Relaxed structures from a DFT study of gaseous IrH2Cl2; name: dichlorodihydridoiridium

They can include metastable forms and fragments. An ion may have rearranged or come apart. Learned potentials proposed many of the starting structures.

The neutral form of IrH2Cl2 (2 Cl, 2 H and 1 Ir atoms, doublet), relaxed in ωB97X-D3(BJ):
5
pbc="F F F"
Ir 0.287 -0.274 -0.116
H -0.401 1.006 -0.569
H -0.69 0.042 1.007
Cl 1.961 0.813 0.861
Cl -1.157 -1.586 -1.182

The cation of IrH2Cl2 (2 Cl, 2 H and 1 Ir atoms, charge +1, triplet), relaxed in ωB97X-D3(BJ):
5
pbc="F F F"
Ir 0.228 -0.296 -0.038
H -0.147 0.955 -0.846
H -0.771 0.235 1
Cl 1.911 0.638 0.894
Cl -1.221 -1.531 -1.01

The anion of IrH2Cl2 (2 Cl, 2 H and 1 Ir atoms, charge -1, singlet), relaxed in ωB97X-D3(BJ):
5
pbc="F F F"
Ir 0.234 -0.219 -0.108
H -0.395 1.069 -0.641
H -0.662 -0.078 1.124
Cl 2.057 0.855 0.869
Cl -1.235 -1.627 -1.244
